Relaxed surfaces of Lu12SiZr10GeO42 (Cm)

Miller indices refer to the conventional cell with roughly a = 20.5 Å, b = 9.2 Å, c = 10.8 Å, beta = 100.5°. A slab's termination, or an adsorbate's site, needn't be the most stable one. Unless it was free, the lattice is the bulk crystal's, which may come from another functional.

A (310) slab (2 Ge, 24 Lu, 84 O, 2 Si and 20 Zr atoms), relaxed in r2SCAN with the first 48 atoms held:
132
Lattice="10.8209 0 0 -1.8969 17.1416 0 0 0 25.5711" pbc="T T F"
Si 8.937 12.782 11.327
Zr 4.597 1.419 11.415
Zr 9.558 7.157 11.448
Zr 10.102 1.466 11.48
Zr 4.158 7.186 11.489
Zr 3.464 12.888 11.472
Lu 2.154 3.865 11.694
Lu 7.15 9.655 11.747
Lu 0.828 15.167 11.735
Lu 7.603 3.847 11.758
Lu 1.677 9.55 11.754
Lu 6.525 15.253 11.854
O 7.987 11.736 12.193
O -0.593 13.399 12.175
O 1.588 17.139 12.235
O 3.065 5.727 12.271
O 8.493 5.732 12.313
O 2.419 11.472 12.344
O 9.068 0.068 12.37
O 0.845 2.218 12.514
O 6.207 2.188 12.472
O 0.327 7.906 12.477
O 5.777 7.931 12.512
O 5.098 13.617 12.474
O 3.52 2.614 13.057
O 8.952 2.667 13.13
O 3.084 8.369 13.114
O 8.43 8.352 13.09
O 2.245 14.07 13.096
O 0.2 10.487 13.207
O 4.944 16.221 13.235
O 0.793 4.821 13.292
O 6.221 4.829 13.32
O 5.814 10.547 13.317
O -0.569 16.034 13.318
O 7.786 14.318 13.437
Lu 0.828 12.438 13.722
Lu 2.154 0.932 13.829
Lu 7.603 0.999 13.831
Lu 1.677 6.712 13.819
Lu 6.525 12.524 13.84
Lu 7.15 6.673 13.917
Zr 5.131 3.367 14.092
Zr -0.822 9.101 14.12
Zr 4.708 9.121 14.147
Zr 3.894 14.796 14.094
Zr -0.291 3.426 14.173
Ge -1.568 14.895 14.229
O 4.514 4.216 7.689
O 3.864 9.775 7.732
O 9.392 9.949 7.718
O 2.017 1.218 7.807
O 6.957 6.886 7.848
O 8.714 15.484 7.786
O 3.471 15.633 7.803
O 10.207 4.326 7.867
O 0.884 12.628 7.948
O 7.746 1.187 8.011
O 1.424 6.684 8.039
O 6.303 12.477 7.958
Lu 2.9 3.055 8.383
Lu 8.597 3.056 8.51
Zr 5.859 5.385 8.529
Lu 2.326 8.573 8.51
Lu 7.883 8.671 8.479
Lu 1.857 14.443 8.483
Zr -0.858 16.809 8.55
Zr 5.171 10.99 8.591
Ge 0.462 5.398 8.721
Zr -0.207 11.155 8.656
Lu 7.369 14.157 8.685
Zr 4.802 16.781 8.682
O 0.431 15.642 9.545
O 7.087 4.163 9.551
O 1.573 4.277 9.593
O 6.432 9.811 9.628
O 1.002 9.87 9.632
O 6.003 15.477 9.684
O 0.059 0.443 10.039
O -0.46 6.167 10.007
O 4.939 6.199 10.024
O 4.161 11.84 10.011
O 9.459 11.995 10.014
O 5.643 0.433 10.116
O 3.524 2.672 10.351
O 3.063 8.427 10.437
O 8.559 8.511 10.442
O 9.115 2.825 10.489
O 2.37 14.153 10.467
O 8.003 13.988 10.733
O -0.594 13.618 14.906
O 6.236 2.146 15.147
O 0.143 7.714 15.094
O 4.959 13.505 15.1
O 0.737 2.085 15.165
O 5.79 7.881 15.234
O 4.312 4.346 15.541
O 3.662 10.09 15.458
O 9.217 10.157 15.532
O 9.664 4.464 15.553
O 3.231 15.871 15.552
O 8.823 15.76 15.677
O 8.301 0.71 15.947
O 1.4 12.182 15.885
O 2.861 0.751 15.96
O 7.734 6.218 15.992
O 2.163 6.365 16.037
O 6.939 12.064 16.046
Si 8.796 5.167 16.761
Zr 2.577 10.858 16.885
Lu 0.076 13.519 16.938
Zr 8.244 10.906 17.038
Zr 7.577 16.557 16.963
Zr 2.254 16.733 16.986
Lu 1.401 1.874 17.127
Lu 7.008 2.046 17.061
Zr 3.418 5.163 17.05
Lu 0.624 7.434 17.069
Lu 5.485 13.246 17.087
Lu 6.422 7.469 17.2
O 7.925 3.97 17.436
O 1.504 9.31 17.538
O 9.797 6.134 17.6
O 6.46 15.064 17.614
O 1.145 15.227 17.627
O 2.331 3.661 17.75
O 5.468 0.821 17.823
O 7.306 9.318 17.76
O 3.889 12.022 17.775
O -1.304 12.206 17.811
O 10.675 0.647 17.906
O 4.784 6.326 17.87

A (010) slab (3 Ge, 36 Lu, 126 O, 3 Si and 30 Zr atoms), relaxed in r2SCAN:
198
Lattice="10.8209 0 0 -3.7938 20.1741 0 0 0 28.1676" pbc="T T F"
O 4.186 1.616 7.598
O 0.011 5.125 7.619
O 4.044 11.827 7.643
O 7.088 14.951 7.639
O 8.106 8.248 7.674
O 3.115 18.653 7.668
O 9.559 1.547 7.779
O 5.373 5.198 7.785
O 2.697 8.429 7.837
O -2.382 18.5 7.799
Lu 5.559 0.062 7.876
Lu 9.425 6.645 7.894
Lu 4.105 6.864 8.013
Lu 2.543 13.241 7.997
Lu -2.244 13.503 7.989
O 1.132 14.823 7.971
Lu -3.762 20.076 7.998
O -0.735 12.008 8.18
O 6.089 10.02 9.028
O 2.083 3.368 9.105
O 5.073 16.828 9.065
Zr 3.087 1.704 9.192
O 7.486 3.366 9.247
Zr 1.085 5.03 9.227
Zr 5.244 11.762 9.164
Zr 5.906 15.076 9.167
Zr 7.12 8.404 9.337
O 4.121 13.906 9.325
Zr 4.082 18.477 9.337
Zr 8.535 1.719 9.403
Zr 6.418 5.004 9.399
O -0.017 7.182 9.398
Zr 1.62 8.451 9.431
O 7.026 12.917 9.358
O -0.14 16.919 9.429
Zr -1.293 18.484 9.39
O 0.359 19.742 9.367
O 1.431 0.456 9.483
O 6.86 0.481 9.498
O 8.103 6.241 9.504
O 2.722 6.291 9.5
O 0.542 10.085 9.533
Si 0.033 11.621 9.547
Ge 0.344 15.259 9.452
O 5.428 7.2 9.606
O 1.445 12.521 9.645
O -1.226 14.4 9.577
O 5.759 19.694 9.594
O 4.062 1.799 10.902
O 0.077 4.92 10.925
O 4.311 11.609 10.91
O -0.928 11.777 10.886
O 1.355 15.133 10.907
O 6.846 15.254 10.919
O 8.217 8.636 10.981
O 2.966 18.272 10.977
O 9.657 1.862 11.057
O 5.322 4.835 11.058
O 2.702 8.533 11.101
O -2.343 18.366 11.081
Lu 9.521 6.724 11.225
Lu 2.862 13.4 11.175
Lu -2.5 13.505 11.174
Lu 1.64 20.161 11.201
Lu 0.164 0.068 11.368
Lu 4.012 6.674 11.359
Lu -1.741 10.143 12.241
Lu 3.6 10.092 12.293
Lu 2.125 16.772 12.257
Lu 7.579 16.804 12.275
Lu 4.605 3.254 12.361
Lu -0.5 3.447 12.367
O -0.423 8.256 12.447
O 7.686 11.895 12.44
O 3.52 14.997 12.443
O 0.776 18.642 12.447
O 6.144 1.557 12.455
O 8.781 5.138 12.451
O 4.948 8.258 12.47
O 2.24 11.883 12.491
O -1.863 15.039 12.476
O 6.248 18.655 12.469
O 3.208 5.026 12.634
O 0.963 1.67 12.736
O 2.473 0.017 14.084
Si 1.906 1.544 14.084
Zr 7.228 1.73 14.084
O 3.222 2.549 14.084
O 8.875 2.967 14.084
O 6.039 3.731 14.084
O 0.728 4.209 14.084
Zr 7.698 4.962 14.084
Ge 2.218 5.14 14.084
O 6.937 6.743 14.084
O 1.744 6.816 14.084
Zr 0.666 8.437 14.084
Zr 6.062 8.475 14.084
O 2.247 9.719 14.084
O 7.699 9.724 14.084
O -0.442 10.461 14.084
O 4.988 10.495 14.084
Zr 1.131 11.758 14.084
Zr 6.6 11.754 14.084
O 0.176 13.463 14.084
O 5.613 13.45 14.084
Zr 4.608 15.136 14.084
Zr -0.767 15.171 14.084
O 6.209 16.41 14.084
O 0.806 16.459 14.084
O -1.892 17.216 14.084
O 3.502 17.173 14.084
Zr 5.137 18.427 14.084
Zr -0.317 18.501 14.084
O 4.221 20.137 14.084
O 0.963 1.67 15.431
O 3.208 5.026 15.534
O 6.144 1.557 15.712
O 8.781 5.138 15.717
O -0.423 8.256 15.721
O 4.948 8.258 15.698
O 2.24 11.883 15.677
O 7.686 11.895 15.728
O -1.863 15.039 15.692
O 3.52 14.997 15.724
O 0.776 18.642 15.72
O 6.248 18.655 15.699
Lu 4.605 3.254 15.806
Lu -0.5 3.447 15.8
Lu -1.741 10.143 15.926
Lu 3.6 10.092 15.874
Lu 2.125 16.772 15.91
Lu 7.579 16.804 15.893
Lu 0.164 0.068 16.799
Lu 4.012 6.674 16.808
Lu 9.521 6.724 16.943
Lu 2.862 13.4 16.992
Lu -2.5 13.505 16.993
Lu 1.64 20.161 16.967
O 9.657 1.862 17.11
O 5.322 4.835 17.109
O 2.702 8.533 17.067
O -2.343 18.366 17.087
O 0.077 4.92 17.243
O 8.217 8.636 17.187
O 6.846 15.254 17.249
O 2.966 18.272 17.19
O 4.062 1.799 17.265
O 4.311 11.609 17.258
O -0.928 11.777 17.282
O 1.355 15.133 17.261
O 1.445 12.521 18.522
O 5.428 7.2 18.562
O 0.542 10.085 18.634
Si 0.033 11.621 18.621
O -1.226 14.4 18.591
O 5.759 19.694 18.573
O 1.431 0.456 18.684
O 6.86 0.481 18.67
O 8.103 6.241 18.664
O 2.722 6.291 18.668
Zr 1.62 8.451 18.736
Ge 0.344 15.259 18.715
O -0.14 16.919 18.738
Zr 8.535 1.719 18.765
Zr 6.418 5.004 18.769
O -0.017 7.182 18.77
Zr 7.12 8.404 18.831
O 7.026 12.917 18.81
O 4.121 13.906 18.843
Zr -1.293 18.484 18.778
Zr 4.082 18.477 18.83
O 0.359 19.742 18.801
O 7.486 3.366 18.92
Zr 1.085 5.03 18.94
Zr 3.087 1.704 18.976
Zr 5.244 11.762 19.003
Zr 5.906 15.076 19
O 2.083 3.368 19.063
O 6.089 10.02 19.14
O 5.073 16.828 19.103
O -0.735 12.008 19.988
Lu 4.105 6.864 20.155
Lu 2.543 13.241 20.171
Lu -2.244 13.503 20.178
O 1.132 14.823 20.196
Lu -3.762 20.076 20.169
Lu 5.559 0.062 20.292
Lu 9.425 6.645 20.273
O 2.697 8.429 20.331
O 9.559 1.547 20.389
O 5.373 5.198 20.383
O -2.382 18.5 20.368
O 0.011 5.125 20.548
O 8.106 8.248 20.494
O 4.044 11.827 20.525
O 7.088 14.951 20.529
O 3.115 18.653 20.499
O 4.186 1.616 20.57

A (011) slab (3 Ge, 36 Lu, 126 O, 3 Si and 30 Zr atoms), relaxed in r2SCAN with the first 66 atoms held:
198
Lattice="14.229 0 0 -2.8851 20.324 0 0 0 25.1893" pbc="T T F"
O 11.293 14.382 11.107
O 13.189 0.811 11.347
O 5.569 4.235 11.329
O 12.205 7.686 11.325
O 3.668 17.875 11.332
O 4.798 11.082 11.481
O 1.119 6.146 11.659
O 7.854 9.564 11.75
O 0.15 12.969 11.659
O 6.808 16.395 11.685
O 8.807 3.215 11.794
O -0.655 19.749 11.794
Lu 12.205 12.474 11.964
Zr 1.939 4.046 12.108
Lu 13.132 5.723 12.104
Lu 4.638 15.928 12.094
Si 9.681 0.534 12.219
Lu 6.752 2.434 12.166
Zr 8.712 7.459 12.231
Zr 1.077 10.879 12.201
Zr 7.682 14.28 12.178
Zr 0.162 17.67 12.243
Lu 11.364 19.296 12.163
O 4.236 7.589 12.349
Lu 5.682 9.177 12.278
O 10.9 10.853 12.331
O 3.279 14.277 12.314
O 9.901 17.726 12.327
O 11.628 4.063 12.394
O 1.61 9.036 12.435
O 7.28 19.319 12.448
O 5.372 0.797 12.49
O 8.079 0.568 12.64
O 2.719 2.317 12.568
O 0.033 3.81 12.601
O 8.369 12.494 12.551
O 0.864 15.904 12.632
O 9.485 5.748 12.687
O 5.823 14.106 12.748
O -1.734 17.38 12.749
O 6.823 7.251 12.78
O -0.794 10.682 12.763
Lu 12.84 2.197 12.904
Ge 9.921 4.072 12.858
Lu 5.368 5.664 12.923
Zr 2.344 7.29 12.853
Zr 9.046 10.704 12.915
Zr 1.404 14.065 12.871
Lu 11.045 15.793 12.853
Zr 8.008 17.552 12.858
Zr 3.466 0.566 12.997
Lu 12.087 9.032 13.001
Lu 3.635 19.253 12.981
Lu 4.5 12.482 13.106
O 10.664 1.473 13.179
O 3.163 5.215 13.304
O 8.872 15.426 13.342
O 9.92 8.597 13.409
O 2.32 11.98 13.404
O 1.393 18.798 13.44
O 11.939 13.847 13.625
O 14.03 0.4 13.748
O 6.413 3.823 13.739
O 13.068 7.094 13.761
O 4.537 17.293 13.761
O 5.397 10.554 14.082
O 0.601 11.277 7.788
O 7.159 14.657 7.843
O 1.082 4.479 7.909
O 7.963 7.939 7.98
O -0.758 17.951 7.986
O 9.155 1.138 8.12
O 4.623 2.937 8.229
O 11.318 6.586 8.221
O 3.785 9.745 8.339
O 2.631 16.499 8.257
O 9.371 19.831 8.355
Lu 2.294 2.92 8.543
O 10.594 13.012 8.519
Zr 12.148 4.563 8.62
Lu 9.051 6.318 8.629
Lu 1.484 9.653 8.617
Lu 8.154 13.047 8.641
O 3.172 19.579 8.596
O 5.065 6.028 8.7
O 11.519 9.846 8.701
Lu 0.335 16.349 8.674
O 1.061 1.112 8.827
O 12.689 2.654 8.771
O -0.069 8.029 8.845
O 4.136 12.802 8.791
O 10.686 15.958 8.787
Zr 5.4 1.09 8.89
O 7.685 4.579 8.905
O 6.785 11.334 8.9
O -1.084 14.563 8.872
Zr 3.351 14.602 8.871
Zr 10.168 17.902 8.868
O 5.748 18.085 8.877
Lu 7.129 19.821 8.926
Zr 4.451 7.867 8.99
O 10.348 4.264 9.135
Si 10.988 11.351 9.141
Zr 5.79 4.294 9.341
Zr 12.254 8.014 9.316
Lu 0.179 12.595 9.301
Ge 11.451 14.464 9.322
Lu 6.892 16.073 9.336
Zr 3.831 17.856 9.316
Zr 13.387 0.906 9.354
Lu 1.115 5.982 9.379
O 2.613 7.557 9.415
Lu 7.964 9.392 9.444
O 1.548 14.301 9.378
Lu -0.682 19.453 9.435
O 3.679 0.716 9.549
Lu 8.946 2.648 9.529
Zr 4.906 11.097 9.453
O 9.438 11.081 9.522
O 8.408 17.632 9.488
O 13.229 5.501 9.935
O 12.319 11.913 9.908
O 4.674 15.706 9.886
O 6.709 2.17 9.954
O 11.402 19 9.974
O 5.745 8.953 10.063
O 2.353 4.167 10.191
O 9.143 7.576 10.303
O 1.411 10.933 10.259
O 8.006 14.323 10.257
O 0.471 17.663 10.295
O 9.884 0.83 10.625
O 9.659 3.786 14.564
O 2.043 7.3 14.805
O 8.752 10.646 14.84
O 1.058 14.015 14.816
O 7.609 17.416 14.789
O 3.024 0.45 14.907
O 10.998 16.008 15.05
O 12.871 2.467 15.11
O 5.337 5.949 15.1
O 4.268 13.108 15.138
O 12.068 9.241 15.22
O 3.528 19.417 15.173
O 1.705 3.939 15.513
Lu 10.645 2.006 15.575
Lu 3.205 5.507 15.641
Zr 11.854 13.832 15.649
Zr 13.816 0.342 15.737
Zr 6.224 3.747 15.733
O 8.268 7.369 15.716
Si 5.255 10.441 15.732
O 0.981 10.604 15.709
O 7.388 13.878 15.747
Lu 8.807 15.6 15.667
O -0.143 17.412 15.688
Lu 1.377 18.967 15.719
Zr 12.896 7.1 15.777
Lu 9.826 8.88 15.767
Lu 2.285 12.349 15.775
Zr 4.426 17.064 15.773
O 9.257 0.392 15.967
Ge 5.694 13.631 15.98
O 11.919 0.066 16.173
Zr -0.019 3.549 16.151
Lu 9.568 5.149 16.239
O 10.974 6.866 16.215
O 5.952 9.037 16.213
Zr -0.829 10.323 16.234
O 3.671 10.398 16.162
O 9.98 13.607 16.195
Zr -1.964 17.09 16.152
O 6.913 1.993 16.32
O 4.317 3.529 16.259
Zr 6.478 7.087 16.26
O -1.588 12.135 16.32
O 2.517 16.966 16.253
Lu 2.24 8.634 16.399
O 5.168 15.277 16.382
O -2.573 18.943 16.396
Zr 7.461 0.093 16.49
Lu 3.097 1.715 16.54
O -0.679 5.37 16.493
O 6.09 11.758 16.453
Lu 8.578 11.891 16.464
Lu 1.007 15.299 16.463
Lu 7.68 18.665 16.473
O 0.755 1.712 16.831
O 7.317 5.139 16.762
O -0.112 8.434 16.844
O -1.274 15.205 16.772
O 5.413 18.428 16.917
O 10.442 3.488 17.01
O 3.424 7.057 17.051
O 8.813 17.062 17.112
O 4.325 0.168 17.173
O 9.567 10.281 17.271
O 1.885 13.671 17.292

A (111) slab (2 Ge, 24 Lu, 84 O, 2 Si and 20 Zr atoms), relaxed in r2SCAN with the first 47 atoms held:
132
Lattice="11.2557 0 0 -1.9688 14.0922 0 0 0 27.5949" pbc="T T F"
Zr 5.388 2.549 11.475
O 7.077 3.52 11.638
Si 8.528 4.211 11.903
Lu 6.345 7.098 12.125
O 8.096 8.501 12.242
O 0.461 8.809 12.215
O -0.194 5.448 12.338
O 8.208 5.784 12.313
O 4.385 5.913 12.252
Lu 9.927 7.364 12.447
O 5.465 9.238 12.418
Zr 7.457 10.337 12.651
O 9.134 11.325 12.792
Zr -0.461 12.345 12.896
Lu 10.318 1.272 13.073
O 9.251 3.32 13.108
O 1.54 13.452 13.127
O 0.807 2.739 13.173
O 0.87 0.088 13.291
O 4.627 2.69 13.291
O 6.561 13.912 13.313
Lu 2.667 1.481 13.417
Ge 0.436 4.41 13.617
O 2.006 5.071 13.978
Zr 3.649 6.081 14.08
Lu 1.284 9.126 14.176
O 3.116 10.525 14.233
O 5.659 7.228 14.282
O -0.557 7.814 14.375
O 0.438 11.234 14.398
O 3.022 7.901 14.537
O 6.748 10.466 14.502
Zr 2.416 12.338 14.618
Lu 4.832 9.305 14.662
O 4.087 13.312 14.767
Zr 7.787 0.001 15.122
O 7.113 4.355 15.238
O -0.389 4.483 15.179
O 9.794 1.217 15.261
Lu 5.357 2.912 15.304
O 3.435 1.652 15.419
Lu 8.932 3.291 15.396
O 7.169 1.804 15.594
O 4.522 4.982 15.556
Zr 6.536 6.146 15.745
O 8.239 7.068 15.959
Zr 9.939 7.999 16.164
O 5.769 14.041 6.12
Zr 7.599 0.718 7.71
O 6.841 2.599 7.772
O 3.509 2.579 7.851
Lu 5.174 3.82 7.941
O 7.855 8.088 7.902
O 9.39 1.73 8.13
O 4.464 5.919 8.07
O 10.39 5.041 8.203
O 7.083 5.239 8.363
Zr 6.211 6.938 8.354
Lu 8.766 3.858 8.474
O 0.02 9.668 8.826
O 9.104 12.73 8.811
Zr 9.446 8.624 8.938
O 1.444 13.119 8.992
O 5.522 10.196 9.101
Lu 7.223 11.433 9.141
Lu -0.174 11.907 9.104
O 6.38 13.452 9.176
Zr 10.461 0.516 9.298
O 0.906 1.43 9.43
Zr 2.595 2.453 9.531
O 8.708 10.094 9.852
O 4.619 3.734 10.024
O 1.958 4.259 10.046
Lu 0.065 5.321 9.992
O 1.769 6.889 9.992
Lu 3.612 5.772 10.135
O 5.619 7.183 10.183
O -0.944 7.419 10.282
Zr 1.115 8.689 10.333
O 9.391 4.104 10.532
O 2.823 9.567 10.531
Zr 4.62 10.332 10.806
O 6.044 0.767 10.912
Lu 2.226 13.428 10.855
O 9.737 0.663 11.137
O 0.305 12.036 11.134
O 3.39 1.462 11.226
O 6.607 11.517 11.231
O 3.992 12.185 11.234
Lu 5.777 13.594 11.286
Lu 7.529 10.98 16.332
O 9.323 12.238 16.443
O 0.502 9.223 16.549
O 1.814 12.652 16.502
O 6.67 12.917 16.591
O 5.457 9.909 16.715
Zr 10.667 0.069 16.81
Lu 0.058 11.398 16.818
O 1.217 0.702 17.201
Zr 2.869 1.72 17.309
Lu 0.372 4.748 17.302
O 8.693 9.374 17.323
O 9.585 3.601 17.405
O 4.911 2.923 17.497
O 5.674 6.451 17.49
O -0.564 6.792 17.54
O 2.143 3.538 17.631
O 2.072 6.27 17.556
Lu 3.881 5.054 17.787
Zr 1.551 8.126 18.054
O 3.399 8.948 18.219
Si 4.76 9.815 18.186
O 6.486 0.008 18.385
O 9.771 0.272 18.518
Lu 2.585 12.631 18.452
O 4.481 11.341 18.725
O 0.961 11.43 18.66
Lu 6.267 12.947 18.671
O 3.979 0.742 18.844
Zr 5.806 1.761 18.824
O 7.472 11.16 18.795
Ge 7.728 9.447 18.874
O 5.95 8.943 19.057
Zr 8.961 3.811 19.213
O 8.1 5.549 19.375
Lu 6.229 6.624 19.441
O -0.548 4.771 19.552
Lu 10.087 6.842 19.587
O 7.383 2.584 19.701
O 4.715 5.329 19.68
O 0.59 7.965 19.694
O 8.389 8.247 19.904

A (110) slab (2 Ge, 24 Lu, 84 O, 2 Si and 20 Zr atoms), relaxed in r2SCAN with the first 80 atoms held:
132
Lattice="10.8209 0 0 -1.8969 11.0947 0 0 0 33.5917" pbc="T T F"
O 4.962 2.967 11.923
Zr 1.074 6.814 11.881
Zr 6.605 6.845 11.895
O -0.432 2.992 11.957
Lu 4.051 1.061 12.332
Lu 9.5 1.077 12.397
O 0.183 8.39 12.602
O 5.623 8.377 12.597
Lu 3.574 4.584 12.79
Lu 9.047 4.599 12.894
O 2.689 2.677 13.257
O 8.118 2.699 13.277
Zr 4.597 9.887 13.288
Zr -0.719 9.96 13.321
O 2.096 6.194 13.42
O 7.71 6.314 13.457
O 6.207 11.075 13.832
O 2.742 0.028 13.854
O 5.417 0.639 14.134
O 0.028 0.72 14.171
O 4.316 5.544 14.557
Zr 7.028 1.802 14.667
Zr 1.606 1.894 14.708
O 3.484 9.05 14.7
O 9.884 5.448 14.846
O 9.068 9.177 14.782
Lu 2.725 7.086 15.23
Lu 8.422 7.219 15.291
O 6.062 3.332 15.367
O 0.649 3.443 15.418
Lu 2.154 10.645 15.63
Lu 7.603 10.705 15.599
Si 0.013 4.807 16.043
O 6.841 8.739 16.021
Zr 5.361 4.97 16.117
O 2.689 1.306 16.25
O 1.328 8.618 16.185
O 8.118 1.336 16.253
O 1.304 5.76 16.479
O 6.995 6.096 16.633
O 4.142 6.797 16.954
O -1.138 7.18 17.129
O 4.962 0.485 17.341
O 10.389 0.527 17.337
O 9.884 4.319 17.31
Zr 5.791 7.919 17.468
Ge 0.328 8.07 17.537
O 4.316 4.164 17.571
Lu 9.047 2.287 17.942
Lu 3.574 2.198 17.999
O -0.246 9.564 18.221
O 5.081 9.552 18.216
Lu 2.725 5.68 18.299
Lu 8.422 5.813 18.359
O 2.096 3.727 18.806
O 1.328 7.404 18.835
Zr 6.055 0.008 18.926
O 7.71 3.834 18.872
Zr -1.263 11.057 18.905
O 6.841 7.359 19.034
O 2.224 1.12 19.435
O 7.674 1.159 19.453
O 4.981 1.835 19.763
O 10.327 1.809 19.751
O 3.484 6.561 20.133
O 9.068 6.707 20.176
Zr 1.074 2.967 20.281
Zr 6.605 2.997 20.295
O 3.065 10.214 20.323
O 8.493 10.239 20.357
Lu 2.154 8.308 20.733
Lu 7.603 8.324 20.798
O 0.183 4.542 21.003
O 5.623 4.53 20.997
Lu 3.574 0.737 21.19
Lu 9.047 0.751 21.295
Zr 4.597 6.04 21.689
Zr -0.719 6.113 21.722
O 0.793 9.924 21.657
O 6.221 9.946 21.678
O 6.898 10.539 8.358
O 3.552 0.012 8.639
O 4.875 4.568 9.027
O -0.497 4.415 9.059
O -0.989 10.184 9.104
O 4.259 9.526 9.181
Zr 7.258 0.063 9.255
O 6.652 2.053 9.43
Ge 2.062 0.315 9.474
O 1.398 1.958 9.604
Lu 8.977 5.822 9.775
Lu 3.635 6.026 9.788
Lu 2.415 9.684 10.035
Lu 8.027 9.767 9.981
Zr 5.978 3.606 10.32
O 2.111 7.552 10.329
Zr 0.644 3.58 10.381
O 7.758 7.574 10.376
O 8.348 0.024 10.919
O 2.216 4.876 10.91
O 7.591 4.839 10.982
O 0.814 11.061 11.115
O -0.574 5.742 11.426
O 4.888 5.831 11.441
O 3.455 10.466 11.754
O 8.837 10.441 11.877
O 2.396 2.52 21.68
O 7.76 2.444 21.841
O 6.295 7.084 22.157
O 0.937 7.17 22.181
O 10.456 1.838 22.458
O 3.596 8.068 22.607
O 4.723 1.772 22.693
O 8.968 8.04 22.682
O 3.426 5.336 23.216
Zr -0.303 9.364 23.218
O 9.073 5.353 23.276
Zr 5.208 9.294 23.278
Lu 3.142 3.123 23.617
Lu 8.805 3.201 23.57
Lu 7.556 6.891 23.805
Lu 2.208 7.102 23.823
O -1.112 11.015 23.9
Si 0.203 1.474 23.987
O 4.512 10.828 24.186
Zr 5.808 1.723 24.361
O 1.339 2.536 24.384
O 6.981 3.295 24.464
O 0.852 8.524 24.528
O 6.31 8.335 24.575
O 9.667 1.72 24.824
O 4.282 2.389 25.251
